Relaxed structures from a DFT study of Bi on Si's site at the coherent twin boundary on (111) in Si (Fd-3m)

They can include metastable forms, forms that only their symmetry keeps from distorting, and reference structures, such as a clean host or a free molecule. Many lattices were held, and may come from another functional. Learned potentials proposed many of the starting structures, and made any amorphous part.

A periodic cell with the fault and a point defect at one site (1 Bi and 287 Si atoms, charge +1), relaxed in r2SCAN:
288
Lattice="11.54 -6.6626 0 0 13.3252 0 0 0 37.7229" pbc="T T T"
Si 5.761 -3.326 2.316
Si 9.615 -3.33 2.324
Si 0 0 2.328
Si 3.848 0.001 2.324
Si 7.693 0 2.325
Si 1.924 3.332 2.324
Si 5.778 3.336 2.316
Si 9.616 3.33 2.324
Si 0 6.653 2.316
Si 3.847 6.663 2.325
Si 7.692 6.663 2.324
Si 1.923 9.993 2.324
Si 7.683 -4.436 3.09
Si 1.924 -1.111 3.109
Si 5.769 -1.109 3.108
Si 9.616 -1.111 3.108
Si 0 2.222 3.108
Si 3.857 2.227 3.09
Si 7.695 2.221 3.108
Si 1.924 5.551 3.108
Si 5.771 5.554 3.108
Si 9.616 5.552 3.108
Si 0 8.872 3.09
Si 3.845 8.883 3.108
Si 7.67 -4.428 5.439
Si 3.87 2.234 5.439
Si 0 8.857 5.439
Si 1.934 -1.116 5.465
Si 5.771 -1.108 5.463
Si 9.614 -1.111 5.463
Si 0 2.233 5.465
Si 7.696 2.219 5.463
Si 9.607 5.546 5.465
Si 1.926 5.551 5.463
Si 5.77 5.555 5.463
Si 3.845 8.882 5.463
Si 9.595 -5.539 6.2
Si 1.946 1.123 6.2
Si 0 11.079 6.201
Si 3.854 -2.225 6.252
Si 7.691 -2.217 6.252
Si 5.775 1.111 6.252
Si 9.615 1.106 6.252
Si 0 4.45 6.252
Si 3.85 4.446 6.252
Si 7.687 4.438 6.252
Si 1.926 7.769 6.252
Si 5.766 7.774 6.252
Si 9.403 -5.428 8.529
Si 2.137 1.234 8.528
Si 0 10.857 8.529
Si 3.848 -2.221 8.604
Si 7.668 -2.199 8.607
Si 5.802 1.122 8.607
Si 9.611 1.077 8.607
Si 0 4.443 8.604
Si 7.693 4.441 8.604
Si 3.873 4.464 8.607
Si 1.929 7.74 8.607
Si 5.738 7.784 8.607
Si 5.766 -3.329 9.412
Si 9.593 -3.275 9.416
Bi 0 -0.001 9.415
Si 3.908 -0.006 9.416
Si 7.694 0 9.413
Si 5.775 3.334 9.412
Si 9.581 3.281 9.416
Si 1.949 3.387 9.416
Si 0 6.657 9.412
Si 3.847 6.663 9.413
Si 7.633 6.656 9.417
Si 1.96 9.945 9.416
Si 5.771 -3.332 11.786
Si 9.615 -3.323 11.792
Si 3.855 -0.002 11.791
Si 7.694 0 11.788
Si 1.926 3.339 11.791
Si 5.77 3.331 11.786
Si 9.611 3.326 11.792
Si 0.001 6.664 11.786
Si 3.847 6.663 11.788
Si 7.686 6.66 11.792
Si 1.93 9.988 11.792
Si 0.001 0 12.052
Si 9.577 -5.529 12.621
Si 3.85 -2.223 12.58
Si 7.689 -2.219 12.583
Si 1.964 1.133 12.621
Si 5.774 1.113 12.583
Si 9.618 1.106 12.583
Si 0.001 4.446 12.58
Si 3.851 4.443 12.583
Si 7.69 4.44 12.58
Si 1.923 7.768 12.583
Si 5.767 7.776 12.583
Si 0 11.058 12.621
Si 3.848 -2.221 14.935
Si 7.692 -2.22 14.937
Si 5.772 1.112 14.937
Si 9.617 1.108 14.937
Si 0 4.443 14.935
Si 3.849 4.443 14.937
Si 7.693 4.441 14.935
Si 1.924 7.771 14.937
Si 5.768 7.774 14.937
Si 9.601 -5.543 14.969
Si 1.94 1.12 14.969
Si 0.001 11.086 14.969
Si 7.68 -4.434 15.738
Si 1.927 -1.112 15.725
Si 5.769 -1.109 15.719
Si 9.616 -1.112 15.72
Si 0 2.225 15.725
Si 3.861 2.229 15.738
Si 7.695 2.221 15.72
Si 1.925 5.551 15.719
Si 5.771 5.554 15.719
Si 9.613 5.55 15.725
Si 0 8.867 15.738
Si 3.845 8.884 15.72
Si 7.688 -4.438 18.088
Si 1.925 -1.111 18.079
Si 5.77 -1.11 18.075
Si 9.617 -1.111 18.075
Si 0 2.222 18.079
Si 3.852 2.224 18.087
Si 7.694 2.221 18.075
Si 1.923 5.552 18.075
Si 5.77 5.553 18.075
Si 9.616 5.552 18.079
Si 0 8.877 18.088
Si 3.846 8.884 18.075
Si 5.765 -3.329 18.864
Si 9.616 -3.33 18.86
Si 0 0 18.858
Si 3.848 0 18.86
Si 7.693 0 18.857
Si 1.924 3.333 18.86
Si 5.775 3.334 18.864
Si 9.616 3.33 18.86
Si 0 6.657 18.864
Si 3.847 6.663 18.857
Si 7.692 6.663 18.86
Si 1.924 9.993 18.86
Si 5.767 -3.33 21.217
Si 9.616 -3.331 21.214
Si 0 0 21.213
Si 3.847 0 21.214
Si 7.693 0 21.212
Si 1.923 3.332 21.214
Si 5.772 3.333 21.217
Si 9.616 3.331 21.214
Si 0 6.66 21.217
Si 3.846 6.663 21.212
Si 7.693 6.662 21.214
Si 1.924 9.994 21.214
Si 9.616 -5.552 21.995
Si 3.845 -2.22 21.998
Si 7.693 -2.22 21.995
Si 1.923 1.111 21.995
Si 5.77 1.111 21.995
Si 9.616 1.11 21.995
Si 0 4.44 21.998
Si 3.847 4.442 21.995
Si 7.694 4.442 21.998
Si 1.923 7.772 21.995
Si 5.769 7.773 21.995
Si 0 11.104 21.995
Si 9.616 -5.552 24.349
Si 7.693 -2.22 24.349
Si 1.923 1.111 24.349
Si 5.77 1.111 24.349
Si 9.616 1.11 24.349
Si 3.846 4.442 24.349
Si 1.923 7.773 24.349
Si 5.769 7.773 24.349
Si 0 11.105 24.349
Si 3.846 -2.22 24.351
Si 0 4.441 24.351
Si 7.693 4.442 24.351
Si 7.693 -4.442 25.129
Si 1.922 -1.11 25.131
Si 5.769 -1.11 25.13
Si 9.616 -1.11 25.131
Si -0.001 2.22 25.131
Si 3.846 2.221 25.129
Si 7.693 2.221 25.13
Si 1.923 5.552 25.13
Si 5.769 5.552 25.13
Si 9.617 5.553 25.131
Si -0.001 8.883 25.129
Si 3.846 8.884 25.13
Si 7.693 -4.441 27.481
Si 1.923 -1.11 27.482
Si 5.769 -1.11 27.482
Si 9.616 -1.11 27.482
Si -0.001 2.221 27.482
Si 3.846 2.221 27.481
Si 7.693 2.221 27.482
Si 1.923 5.553 27.482
Si 5.769 5.553 27.482
Si 9.616 5.553 27.482
Si -0.001 8.884 27.481
Si 3.846 8.884 27.482
Si 5.769 -3.331 28.267
Si 9.616 -3.331 28.267
Si -0.001 0 28.267
Si 3.846 0 28.267
Si 7.693 0 28.267
Si 1.923 3.331 28.267
Si 5.769 3.332 28.267
Si 9.616 3.331 28.266
Si -0.001 6.663 28.267
Si 3.846 6.663 28.267
Si 7.693 6.663 28.267
Si 1.922 9.994 28.267
Si 5.769 -3.331 30.64
Si 9.616 -3.331 30.639
Si -0.001 0 30.638
Si 3.846 0 30.639
Si 7.692 0 30.639
Si 1.923 3.331 30.639
Si 5.769 3.332 30.64
Si 9.616 3.332 30.639
Si -0.001 6.663 30.64
Si 3.846 6.663 30.639
Si 7.692 6.663 30.639
Si 1.922 9.994 30.639
Si 7.693 -4.441 31.425
Si 1.922 -1.11 31.423
Si 5.769 -1.11 31.424
Si 9.616 -1.11 31.424
Si -0.001 2.221 31.423
Si 3.846 2.221 31.425
Si 7.693 2.221 31.424
Si 1.923 5.553 31.424
Si 5.769 5.553 31.424
Si 9.616 5.553 31.423
Si -0.001 8.884 31.425
Si 3.846 8.884 31.424
Si 7.693 -4.442 33.777
Si 1.922 -1.11 33.775
Si 5.769 -1.11 33.776
Si 9.616 -1.11 33.775
Si -0.001 2.22 33.775
Si 3.846 2.221 33.777
Si 7.693 2.221 33.775
Si 1.923 5.552 33.776
Si 5.769 5.552 33.775
Si 9.617 5.553 33.774
Si -0.001 8.884 33.777
Si 3.846 8.884 33.775
Si 9.616 -5.552 34.557
Si 3.845 -2.22 34.554
Si 7.693 -2.22 34.557
Si 1.922 1.111 34.558
Si 5.769 1.11 34.557
Si 9.616 1.111 34.557
Si -0.001 4.441 34.554
Si 3.846 4.442 34.557
Si 7.694 4.443 34.554
Si 1.923 7.773 34.557
Si 5.769 7.773 34.557
Si -0.001 11.105 34.557
Si 9.616 -5.552 36.912
Si 3.844 -2.22 36.906
Si 7.693 -2.22 36.911
Si 1.923 1.11 36.912
Si 5.77 1.111 36.911
Si 9.616 1.11 36.911
Si 0 4.44 36.906
Si 3.846 4.442 36.911
Si 7.695 4.443 36.906
Si 1.923 7.773 36.911
Si 5.769 7.773 36.911
Si 0 11.105 36.911
Si 5.766 -3.329 37.687
Si 9.617 -3.331 37.692
Si 0 0 37.695
Si 3.846 0 37.692
Si 7.693 0 37.694
Si 1.922 3.332 37.692
Si 5.773 3.334 37.687
Si 9.616 3.332 37.692
Si 0 6.659 37.687
Si 3.846 6.663 37.694
Si 7.693 6.662 37.692
Si 1.923 9.995 37.692

A periodic cell with the fault and a point defect at one site (1 Bi and 287 Si atoms, charge +1), relaxed in r2SCAN:
288
Lattice="11.54 -6.6626 0 0 13.3252 0 0 0 37.7229" pbc="T T T"
Si 9.602 -3.323 2.306
Si 3.851 -0.003 2.321
Si 7.694 0.001 2.325
Si 11.539 0 2.326
Si 1.923 3.336 2.321
Si 5.784 3.339 2.306
Si 9.617 3.33 2.326
Si 3.848 6.662 2.326
Si 7.693 6.664 2.326
Si 11.535 6.66 2.321
Si 1.923 9.977 2.306
Si 5.769 9.993 2.326
Si 7.693 -4.442 3.11
Si 11.523 -4.432 3.075
Si 5.773 -1.112 3.11
Si 9.616 -1.11 3.109
Si 3.863 2.23 3.075
Si 7.694 2.221 3.109
Si 1.923 5.555 3.11
Si 5.771 5.553 3.11
Si 9.614 5.55 3.11
Si 0 8.882 3.11
Si 3.847 8.883 3.11
Si 1.923 12.196 3.075
Si 11.497 -4.417 5.424
Si 3.89 2.245 5.424
Si 1.923 12.165 5.424
Si 7.692 -4.441 5.466
Si 5.779 -1.116 5.466
Si 9.615 -1.11 5.466
Si 7.695 2.222 5.466
Si 9.608 5.547 5.466
Si 1.923 5.562 5.466
Si 5.772 5.553 5.466
Si 0 8.881 5.466
Si 3.847 8.881 5.466
Si 1.924 1.11 5.982
Si 3.859 -2.223 6.254
Si 7.699 -2.224 6.262
Si 5.778 1.101 6.254
Si 9.617 1.11 6.255
Si 7.688 4.438 6.262
Si 11.529 4.44 6.253
Si 0.004 4.452 6.254
Si 3.843 4.452 6.254
Si 1.923 7.78 6.261
Si 5.77 7.773 6.255
Si 9.609 7.764 6.254
Si 7.697 -2.223 8.616
Si 11.502 -2.175 8.609
Bi 1.923 1.11 8.601
Si 5.829 1.119 8.61
Si 9.617 1.11 8.609
Si 7.689 4.439 8.616
Si 11.518 4.386 8.609
Si 3.884 4.488 8.609
Si 1.923 7.777 8.616
Si 5.77 7.773 8.609
Si 9.557 7.782 8.609
Si 3.868 11.048 8.609
Si 9.615 -3.331 9.425
Si 7.725 -0.009 9.417
Si 11.533 0.031 9.417
Si 5.771 3.332 9.426
Si 9.593 3.309 9.417
Si 3.855 6.694 9.416
Si 7.662 6.653 9.417
Si 1.923 9.992 9.425
Si 5.793 9.972 9.417
Si 4.057 -0.122 9.498
Si 1.923 3.574 9.498
Si 11.33 6.541 9.498
Si 9.617 -3.332 11.799
Si 3.874 -0.016 11.845
Si 7.7 -0.002 11.793
Si 11.539 0.007 11.793
Si 5.769 3.331 11.799
Si 9.612 3.327 11.793
Si 1.923 3.363 11.845
Si 11.513 6.647 11.845
Si 3.848 6.67 11.792
Si 7.687 6.661 11.793
Si 1.923 9.995 11.799
Si 5.775 9.989 11.793
Si 7.693 -2.221 12.584
Si 11.526 -2.207 12.602
Si 1.923 1.11 12.559
Si 5.789 1.115 12.602
Si 9.617 1.11 12.587
Si 7.693 4.441 12.585
Si 11.534 4.422 12.602
Si 3.86 4.456 12.602
Si 1.923 7.773 12.585
Si 5.77 7.773 12.587
Si 9.597 7.778 12.602
Si 3.852 11.085 12.602
Si 7.693 -2.22 14.939
Si 1.924 1.111 14.924
Si 9.617 1.111 14.941
Si 7.694 4.442 14.939
Si 1.924 7.773 14.939
Si 5.77 7.773 14.941
Si 11.535 -2.215 14.95
Si 5.778 1.113 14.95
Si 3.852 4.448 14.95
Si 11.538 4.434 14.95
Si 9.609 7.775 14.95
Si 3.849 11.097 14.95
Si 7.688 -4.438 15.728
Si 1.923 -1.111 15.716
Si 5.772 -1.111 15.724
Si 9.611 -1.107 15.728
Si 0 2.221 15.716
Si 3.847 2.221 15.716
Si 7.698 2.224 15.728
Si 1.923 5.554 15.724
Si 5.775 5.555 15.728
Si 9.615 5.551 15.724
Si 0 8.878 15.728
Si 3.847 8.878 15.728
Si 7.691 -4.44 18.08
Si 1.923 -1.108 18.073
Si 5.771 -1.111 18.078
Si 9.615 -1.109 18.08
Si 0.002 2.22 18.072
Si 3.845 2.22 18.072
Si 7.696 2.222 18.08
Si 1.923 5.553 18.078
Si 5.772 5.554 18.08
Si 9.616 5.552 18.078
Si 0 8.881 18.08
Si 3.847 8.881 18.08
Si 5.769 -3.331 18.862
Si 9.618 -3.332 18.856
Si 0 0 18.857
Si 3.847 0 18.857
Si 7.692 0.001 18.862
Si 1.923 3.331 18.857
Si 5.769 3.331 18.856
Si 9.618 3.332 18.862
Si 0 6.662 18.862
Si 3.847 6.661 18.862
Si 7.694 6.664 18.862
Si 1.923 9.995 18.856
Si 5.769 -3.331 21.215
Si 9.618 -3.332 21.211
Si 0 0 21.212
Si 3.846 0 21.211
Si 7.693 0.001 21.214
Si 1.923 3.331 21.211
Si 5.769 3.331 21.211
Si 9.617 3.332 21.214
Si 0 6.662 21.215
Si 3.847 6.662 21.214
Si 7.694 6.663 21.214
Si 1.923 9.995 21.211
Si 9.617 -5.552 21.994
Si 3.846 -2.22 21.994
Si 7.694 -2.221 21.994
Si 1.923 1.111 21.994
Si 5.769 1.111 21.994
Si 9.617 1.111 21.995
Si 0 4.441 21.994
Si 3.846 4.441 21.994
Si 7.693 4.442 21.994
Si 1.923 7.774 21.994
Si 5.77 7.773 21.995
Si 0.001 11.105 21.994
Si 9.617 -5.552 24.348
Si 3.846 -2.22 24.348
Si 7.694 -2.221 24.347
Si 1.923 1.111 24.347
Si 5.77 1.111 24.348
Si 9.617 1.111 24.349
Si 0 4.442 24.348
Si 3.847 4.442 24.348
Si 7.693 4.442 24.347
Si 1.923 7.774 24.347
Si 5.77 7.773 24.349
Si 0 11.105 24.348
Si 7.693 -4.442 25.129
Si 1.923 -1.11 25.129
Si 5.77 -1.11 25.128
Si 9.617 -1.111 25.129
Si 0 2.221 25.129
Si 3.846 2.221 25.129
Si 7.693 2.221 25.129
Si 1.923 5.552 25.128
Si 5.77 5.552 25.129
Si 9.616 5.552 25.128
Si 0 8.884 25.129
Si 3.846 8.884 25.129
Si 7.693 -4.441 27.48
Si 1.923 -1.11 27.48
Si 5.77 -1.11 27.48
Si 9.617 -1.11 27.48
Si 0 2.221 27.48
Si 3.847 2.221 27.48
Si 7.693 2.221 27.48
Si 1.923 5.553 27.48
Si 5.77 5.552 27.48
Si 9.617 5.552 27.48
Si 0 8.884 27.48
Si 3.847 8.884 27.48
Si 5.77 -3.331 28.265
Si 9.617 -3.331 28.265
Si 0 0 28.265
Si 3.846 0 28.264
Si 7.693 0 28.265
Si 1.923 3.331 28.264
Si 5.77 3.331 28.266
Si 9.616 3.331 28.265
Si 0 6.663 28.265
Si 3.847 6.663 28.265
Si 7.693 6.663 28.265
Si 1.923 9.994 28.265
Si 5.769 -3.331 30.637
Si 9.616 -3.331 30.638
Si 0 0 30.637
Si 3.846 0 30.636
Si 7.693 0 30.637
Si 1.923 3.331 30.636
Si 5.77 3.331 30.638
Si 9.617 3.331 30.637
Si 0 6.663 30.637
Si 3.847 6.663 30.637
Si 7.693 6.663 30.637
Si 1.923 9.994 30.638
Si 7.693 -4.442 31.422
Si 1.923 -1.11 31.423
Si 5.769 -1.11 31.42
Si 9.616 -1.11 31.422
Si 0 2.221 31.423
Si 3.846 2.221 31.423
Si 7.694 2.221 31.422
Si 1.923 5.551 31.42
Si 5.77 5.553 31.422
Si 9.617 5.553 31.42
Si 0 8.883 31.422
Si 3.847 8.883 31.422
Si 7.692 -4.441 33.774
Si 1.923 -1.11 33.775
Si 5.768 -1.11 33.77
Si 9.616 -1.11 33.774
Si 0 2.221 33.775
Si 3.846 2.221 33.775
Si 7.694 2.221 33.774
Si 1.923 5.551 33.77
Si 5.77 5.553 33.774
Si 9.618 5.553 33.77
Si 0 8.883 33.774
Si 3.846 8.883 33.774
Si 9.616 -5.552 34.554
Si 3.847 -2.221 34.554
Si 7.691 -2.219 34.551
Si 1.923 1.111 34.557
Si 5.77 1.11 34.554
Si 9.617 1.111 34.556
Si 0 4.442 34.554
Si 3.846 4.442 34.554
Si 7.696 4.443 34.551
Si 1.923 7.77 34.551
Si 5.77 7.773 34.556
Si -0.001 11.104 34.554
Si 9.615 -5.552 36.907
Si 3.847 -2.222 36.908
Si 7.688 -2.218 36.904
Si 1.923 1.11 36.911
Si 5.771 1.11 36.908
Si 9.616 1.11 36.91
Si -0.001 4.443 36.908
Si 3.847 4.443 36.908
Si 7.698 4.444 36.904
Si 1.923 7.767 36.904
Si 5.77 7.773 36.91
Si -0.001 11.103 36.908
Si 5.77 -3.331 37.693
Si 9.611 -3.328 37.679
Si 3.848 -0.001 37.69
Si 7.693 0 37.693
Si 1.923 3.333 37.69
Si 5.776 3.335 37.679
Si 9.617 3.331 37.693
Si 0 6.663 37.693
Si 3.847 6.663 37.693
Si 7.693 6.663 37.693
Si 11.538 6.662 37.69
Si 1.923 9.987 37.679

A periodic cell with the fault and a point defect at one site (1 Bi and 287 Si atoms, charge +1), relaxed in r2SCAN:
288
Lattice="11.54 -6.6626 0 0 13.3252 0 0 0 37.7229" pbc="T T T"
Si 9.593 -3.318 2.297
Si 3.857 -0.006 2.324
Si 7.694 0.003 2.323
Si 11.537 -0.001 2.323
Si 1.923 3.343 2.324
Si 5.793 3.345 2.296
Si 9.618 3.329 2.323
Si 3.849 6.662 2.323
Si 7.692 6.665 2.323
Si 11.529 6.656 2.324
Si 1.923 9.966 2.296
Si 5.768 9.992 2.323
Si 11.517 -4.428 3.058
Si 5.777 -1.115 3.112
Si 9.614 -1.107 3.112
Si 3.87 2.234 3.058
Si 7.697 2.221 3.112
Si 11.538 2.217 3.112
Si 9.61 5.548 3.112
Si 1.923 5.56 3.112
Si 5.772 5.555 3.112
Si 3.848 8.88 3.112
Si 7.689 8.884 3.112
Si 1.923 12.188 3.058
Si 11.326 -4.319 5.387
Si 4.059 2.343 5.387
Si 1.923 11.968 5.387
Si 5.772 -1.112 5.465
Si 9.592 -1.09 5.469
Si 7.723 2.232 5.469
Si 11.534 2.189 5.469
Si 1.923 5.555 5.466
Si 5.794 5.572 5.469
Si 9.614 5.551 5.466
Si 3.852 8.851 5.469
Si 7.662 8.894 5.469
Si 7.689 -2.219 6.271
Si 11.517 -2.165 6.274
Bi 1.922 1.11 6.264
Si 5.83 1.102 6.274
Si 9.616 1.11 6.27
Si 7.697 4.444 6.271
Si 11.503 4.394 6.274
Si 3.869 4.497 6.274
Si 1.923 7.769 6.271
Si 5.77 7.773 6.27
Si 9.557 7.765 6.274
Si 3.884 11.057 6.274
Si 9.61 -5.543 8.63
Si 7.688 -2.218 8.624
Si 11.528 -2.221 8.63
Si 5.776 1.119 8.63
Si 9.616 1.11 8.623
Si 3.857 4.442 8.63
Si 7.698 4.444 8.624
Si 1.923 7.766 8.624
Si 5.77 7.772 8.623
Si 0.005 11.094 8.63
Si 3.841 11.094 8.63
Si 1.923 1.11 8.881
Si 9.608 -3.327 9.424
Si 7.695 0 9.419
Si 11.538 0.001 9.419
Si 5.778 3.335 9.424
Si 9.616 3.329 9.419
Si 3.848 6.664 9.419
Si 7.691 6.663 9.419
Si 1.923 9.984 9.424
Si 5.77 9.991 9.419
Si 3.886 -0.023 9.46
Si 1.923 3.377 9.46
Si 11.5 6.639 9.46
Si 5.771 -3.333 11.794
Si 9.616 -3.332 11.798
Si 3.861 -0.009 11.828
Si 7.695 -0.001 11.794
Si 1.923 3.347 11.828
Si 5.77 3.331 11.798
Si 9.615 3.329 11.794
Si 0 6.664 11.795
Si 3.847 6.664 11.794
Si 7.692 6.662 11.794
Si 11.526 6.654 11.828
Si 1.923 9.993 11.798
Si 7.692 -2.221 12.583
Si 11.532 -2.215 12.594
Si 1.923 1.11 12.585
Si 5.78 1.113 12.594
Si 9.616 1.11 12.582
Si 3.854 4.448 12.594
Si 7.694 4.441 12.583
Si 11.538 4.431 12.594
Si 1.923 7.772 12.583
Si 5.77 7.772 12.582
Si 9.607 7.776 12.594
Si 3.849 11.093 12.594
Si 9.613 -5.551 14.944
Si 7.693 -2.221 14.937
Si 11.537 -2.219 14.944
Si 1.924 1.11 14.939
Si 5.774 1.112 14.944
Si 9.617 1.11 14.936
Si 3.85 4.444 14.944
Si 7.694 4.442 14.937
Si 1.924 7.772 14.937
Si 5.77 7.772 14.936
Si 0 11.099 14.944
Si 3.847 11.099 14.944
Si 7.69 -4.44 15.722
Si 5.77 -1.111 15.72
Si 9.614 -1.109 15.722
Si -0.001 2.221 15.72
Si 3.848 2.221 15.72
Si 7.697 2.222 15.722
Si 1.923 5.552 15.72
Si 5.773 5.553 15.722
Si 9.616 5.551 15.72
Si 0 8.879 15.722
Si 3.847 8.879 15.722
Si 1.923 12.213 15.72
Si 7.692 -4.441 18.075
Si 1.924 -1.111 18.074
Si 5.771 -1.111 18.074
Si 9.615 -1.11 18.075
Si 0 2.22 18.074
Si 3.847 2.22 18.074
Si 7.695 2.221 18.075
Si 1.924 5.552 18.074
Si 5.772 5.553 18.075
Si 9.617 5.551 18.074
Si 0 8.881 18.075
Si 3.847 8.881 18.075
Si 5.769 -3.332 18.857
Si 9.616 -3.332 18.855
Si 0 -0.001 18.856
Si 3.847 -0.001 18.855
Si 7.693 0 18.857
Si 1.923 3.331 18.855
Si 5.771 3.331 18.855
Si 9.618 3.331 18.857
Si 0 6.661 18.857
Si 3.847 6.661 18.857
Si 7.694 6.663 18.857
Si 1.923 9.993 18.855
Si 5.77 -3.332 21.211
Si 9.617 -3.332 21.209
Si 0 -0.001 21.21
Si 3.847 -0.001 21.209
Si 7.693 0 21.21
Si 1.924 3.331 21.209
Si 5.77 3.331 21.209
Si 9.617 3.331 21.21
Si 0 6.662 21.211
Si 3.847 6.662 21.21
Si 7.694 6.662 21.21
Si 1.924 9.993 21.209
Si 9.617 -5.553 21.991
Si 3.846 -2.221 21.991
Si 7.693 -2.221 21.991
Si 1.923 1.11 21.991
Si 5.77 1.11 21.991
Si 9.617 1.11 21.992
Si 0 4.441 21.991
Si 3.847 4.441 21.991
Si 7.694 4.441 21.991
Si 1.924 7.772 21.991
Si 5.77 7.772 21.992
Si 0 11.104 21.991
Si 9.617 -5.552 24.345
Si 3.847 -2.221 24.345
Si 7.693 -2.221 24.345
Si 1.923 1.11 24.345
Si 5.77 1.11 24.345
Si 9.617 1.11 24.345
Si 0 4.441 24.345
Si 3.847 4.441 24.345
Si 7.693 4.442 24.345
Si 1.923 7.773 24.345
Si 5.77 7.773 24.345
Si 0 11.104 24.345
Si 7.693 -4.442 25.126
Si 1.923 -1.111 25.125
Si 5.77 -1.111 25.126
Si 9.617 -1.111 25.126
Si 0 2.221 25.125
Si 3.847 2.221 25.125
Si 7.693 2.221 25.126
Si 1.923 5.552 25.126
Si 5.77 5.552 25.126
Si 9.617 5.552 25.126
Si 0 8.883 25.126
Si 3.846 8.883 25.126
Si 7.694 -4.441 27.477
Si 1.923 -1.11 27.477
Si 5.77 -1.11 27.477
Si 9.617 -1.11 27.477
Si 0 2.221 27.477
Si 3.847 2.221 27.477
Si 7.693 2.221 27.477
Si 1.923 5.552 27.477
Si 5.77 5.552 27.477
Si 9.617 5.552 27.477
Si 0 8.884 27.477
Si 3.847 8.884 27.477
Si 5.77 -3.331 28.262
Si 9.617 -3.331 28.263
Si 0 0 28.261
Si 3.846 0 28.261
Si 7.693 0 28.262
Si 1.923 3.331 28.261
Si 5.77 3.331 28.263
Si 9.617 3.331 28.262
Si 0 6.663 28.262
Si 3.847 6.663 28.262
Si 7.693 6.663 28.262
Si 1.923 9.994 28.263
Si 5.77 -3.331 30.634
Si 9.617 -3.331 30.636
Si 0.001 0.001 30.633
Si 3.846 0.001 30.633
Si 7.693 0 30.634
Si 1.923 3.33 30.633
Si 5.77 3.331 30.636
Si 9.617 3.331 30.634
Si 0 6.663 30.634
Si 3.847 6.663 30.634
Si 7.693 6.663 30.634
Si 1.923 9.994 30.636
Si 7.693 -4.442 31.42
Si 1.923 -1.11 31.42
Si 5.769 -1.109 31.416
Si 9.617 -1.11 31.42
Si 0 2.221 31.42
Si 3.846 2.221 31.42
Si 7.694 2.221 31.42
Si 1.923 5.551 31.416
Si 5.77 5.553 31.42
Si 9.618 5.553 31.416
Si 0 8.884 31.42
Si 3.847 8.884 31.42
Si 7.693 -4.442 33.771
Si 1.923 -1.11 33.772
Si 5.768 -1.109 33.766
Si 9.616 -1.11 33.772
Si 0 2.221 33.772
Si 3.846 2.221 33.772
Si 7.693 2.221 33.772
Si 1.923 5.55 33.766
Si 5.77 5.553 33.771
Si 9.619 5.553 33.766
Si 0 8.883 33.771
Si 3.847 8.883 33.772
Si 7.689 -2.219 34.547
Si 7.697 4.444 34.547
Si 1.923 7.769 34.547
Si 9.617 -5.553 34.552
Si 3.847 -2.22 34.552
Si 1.923 1.111 34.555
Si 5.77 1.11 34.552
Si 9.617 1.111 34.554
Si 0.001 4.442 34.552
Si 3.846 4.442 34.552
Si 5.77 7.773 34.554
Si -0.001 11.105 34.552
Si 9.615 -5.552 36.906
Si 7.685 -2.216 36.898
Si 11.538 -2.22 36.906
Si 1.923 1.11 36.91
Si 5.771 1.111 36.906
Si 9.616 1.11 36.908
Si 3.847 4.443 36.906
Si 7.702 4.447 36.898
Si 1.923 7.763 36.898
Si 5.77 7.773 36.908
Si -0.001 11.103 36.906
Si 3.847 11.103 36.906
Si 5.769 -3.332 37.691
Si 9.606 -3.325 37.672
Si -0.001 0 37.69
Si 3.847 0 37.691
Si 7.693 0.001 37.691
Si 1.923 3.332 37.69
Si 5.78 3.337 37.671
Si 9.618 3.331 37.691
Si -0.001 6.662 37.691
Si 3.847 6.662 37.691
Si 7.693 6.664 37.691
Si 1.923 9.982 37.671
